Relaxed crystal structures

CaCd2P2 (P-3m1), relaxed in HSE06:
{"group": "P-3m1", "cell": {"a": 4.294, "c": 7.041}, "sites": [["Ca", "1a", 0, 0, 0], ["Cd", "2d", "1/3", "2/3", 0.3614], ["P", "2d", "1/3", "2/3", 0.7587]]}

Ca2MgP2 (Cmc21), relaxed in HSE06:
{"group": "Cmc2_1", "cell": {"a": 4.171, "b": 15.839, "c": 7.141}, "sites": [["Ca", "4a", 0, 0.2976, 0.55], ["Ca", "4a", 0, 0.4631, 0.2087], ["Mg", "4a", 0, 0.097, 0.3633], ["P", "4a", 0, 0.0602, 0.0042], ["P", "4a", 0, 0.3244, -0.0453]]}

CaMgCdP2 (P3m1), relaxed in HSE06:
{"group": "P3m1", "cell": {"a": 4.261, "c": 6.98}, "sites": [["Ca", "1a", 0, 0, 0], ["Cd", "1b", "1/3", "2/3", 0.3645], ["P", "1b", "1/3", "2/3", 0.7511], ["Mg", "1c", "2/3", "1/3", 0.6343], ["P", "1c", "2/3", "1/3", 0.2454]]}

CaMg5P4 (P-3m1), relaxed in HSE06:
{"group": "P-3m1", "cell": {"a": 4.187, "c": 13.458}, "sites": [["Ca", "1a", 0, 0, 0], ["Mg", "1b", 0, 0, 0.5], ["Mg", "2d", "1/3", "2/3", 0.1896], ["Mg", "2d", "1/3", "2/3", 0.6704], ["P", "2d", "1/3", "2/3", 0.3872], ["P", "2d", "1/3", "2/3", 0.8684]]}

SrCaMgP2 (Cmc21), relaxed in HSE06:
{"group": "Cmc2_1", "cell": {"a": 4.224, "b": 15.682, "c": 7.624}, "sites": [["Ca", "4a", 0, 0.2973, 0.55], ["Sr", "4a", 0, 0.4542, 0.2009], ["Mg", "4a", 0, 0.0982, 0.3458], ["P", "4a", 0, 0.0598, 0.0049], ["P", "4a", 0, 0.3197, -0.0763]]}

CaMg2P2 (P-3m1), relaxed in r2SCAN:
{"group": "P-3m1", "cell": {"a": 4.231, "c": 6.948}, "sites": [["Ca", "1a", 0, 0, 0], ["Mg", "2d", "1/3", "2/3", 0.3652], ["P", "2d", "1/3", "2/3", 0.7464]]}

Ca2MgP2 (Pmc21), relaxed in HSE06:
{"group": "Pmc2_1", "cell": {"a": 4.088, "b": 8.418, "c": 6.954}, "sites": [["Ca", "2a", 0, 0.4145, 0.019], ["Ca", "2b", 0.5, 0.0639, 0.9208], ["Mg", "2a", 0, 0.8025, 0.0676], ["P", "2a", 0, 0.1047, 0.2085], ["P", "2b", 0.5, 0.3564, 0.7017]]}

LiCaAlP2 (Cmc21), relaxed in HSE06:
{"group": "Cmc2_1", "cell": {"a": 3.935, "b": 15.588, "c": 6.158}, "sites": [["Ca", "4a", 0, 0.3097, 0.52], ["Li", "4a", 0, 0.4747, 0.2348], ["Al", "4a", 0, 0.0874, 0.4216], ["P", "4a", 0, 0.0571, 0.043], ["P", "4a", 0, 0.3319, 0.0201]]}

Ca4MgCdP4 (Cm), relaxed in HSE06:
{"group": "Cm", "cell": {"a": 15.93, "b": 4.183, "c": 7.121, "beta": 89.81}, "sites": [["Ca", "2a", 0.298, 0, 0.55], ["Ca", "2a", 0.7015, 0, 0.05], ["Ca", "2a", 0.4631, 0, 0.208], ["Ca", "2a", 0.5365, 0, 0.7052], ["Cd", "2a", 0.0973, 0, 0.3624], ["Mg", "2a", 0.9015, 0, 0.8651], ["P", "2a", 0.0593, 0, 0.9967], ["P", "2a", 0.9375, 0, 0.5047], ["P", "2a", 0.3236, 0, 0.9576], ["P", "2a", 0.6795, 0, 0.462]]}

Ca4MgHgP4 (Cm), relaxed in HSE06:
{"group": "Cm", "cell": {"a": 15.955, "b": 4.181, "c": 7.089, "beta": 89.95}, "sites": [["Ca", "2a", 0.298, 0, 0.55], ["Ca", "2a", 0.7006, 0, 0.0518], ["Ca", "2a", 0.4643, 0, 0.2103], ["Ca", "2a", 0.5355, 0, 0.7039], ["Hg", "2a", 0.0981, 0, 0.3612], ["Mg", "2a", 0.9003, 0, 0.8682], ["P", "2a", 0.0587, 0, 0.9947], ["P", "2a", 0.9356, 0, 0.5062], ["P", "2a", 0.3228, 0, 0.9613], ["P", "2a", 0.6792, 0, 0.4667]]}
